Trigonal LaMnBiO6 from first principles

This crystal was built from LaMnSbO6 (P312; itself a constructed crystal) by replacing Sb by Bi.

Method
We optimised the atoms and lattice with plane-wave HSE06 in our DFT code, keeping the symmetry. We then ran PBEsol+SOC (VASP) on the result. For comparison we relaxed it with r2SCAN (our DFT code) and PBEsol+U (VASP; U = 4.5 eV on Mn d).

Computing times, on virtual CPUs of a shared AMD EPYC server
Method | k-points | One run
HSE06 (our DFT code) | 6×6×5 | 94 s on 4 CPUs
r2SCAN (our DFT code) | 6×6×5 | 90 s on 1 CPU
PBEsol+SOC (VASP) | 6×6×5 | not given
PBEsol+U (VASP) | 6×6×5 | not given
r2SCAN+rVV10 (our DFT code) | 6×6×5 | 50 s on 1 CPU
MS0 (VASP) | 6×6×5 | not given
B1WC (VASP) | 3×3×3 | not given
PBEsol+DMFT (w2dynamics) | 8×10×10 | not given
One run is the wall time to compute the 9-atom cell from scratch, at fixed geometry with those k-points, plus any analysis of its bands, orbitals and charges, which differs between methods. Semilocal runs correct the energies, forces and stresses of B1WC (VASP) for a coarse k-mesh, and a single run's time leaves them out. DMFT's k-points and times are for primitive cells, which can have fewer atoms, and one run covers its bands and all the iterations of its loop.

The formation energy's elemental references include antiferromagnetic fcc Mn. Bulk LaMnBiO6 was computed with parallel spins. At its relaxed geometry under PBEsol, the lower of two antiparallel starts ends about 25 meV per magnetic atom lower, so the moment, gap and stability given are not the ground state's.

Structure
The crystal is trigonal, P312 (No. 149), with a = 5.238 Å, c = 5.203 Å. Its sites are O 6l (0.0260, 0.3824, 0.289); Mn 1d (1/3, 2/3, 1/2); Bi 1f (2/3, 1/3, 1/2); La 1a (0, 0, 0). La has 6 O at 2.45 Å; Mn has 6 O at 1.90 Å; Bi has 6 O at 2.08 Å.

Properties
Property | HSE06 | r2SCAN | PBEsol+SOC | PBEsol+U
Band gap (eV) | 3.35 | 1.84 | 0.95 | 1.72
Formation energy (eV/atom) | −1.884 | −2.124 | n/a | n/a
Spin moment per atom (μB) | 0.33 | 0.33 | 0.33 | 0.33
Volume per atom (Å³) | 13.74 | 13.87 | n/a | 13.87
Harmonic-mean electron mass (m_e) | n/a | 0.658 | n/a | 0.604
Highest TO phonon at Γ (cm⁻¹) | 657 | 644 | n/a | n/a

Dynamical mean-field theory (PBEsol+DMFT in w2dynamics; U = 6.8 eV and J = 0.76 eV on Mn d; a static U of 8 eV on O p; no 4f states) describes the paramagnet at 600 K. Such results depend on U and J, and a gap is typically 0.6 eV off. The paramagnet is an insulator, whose states are 55% Mn d just below the gap and 78% just above. It has a gap of about 2.4 eV and unscreened d moments of up to 2.9 μB.

Stability
At 0 K, HSE06 finds no imaginary vibration at the zone centre.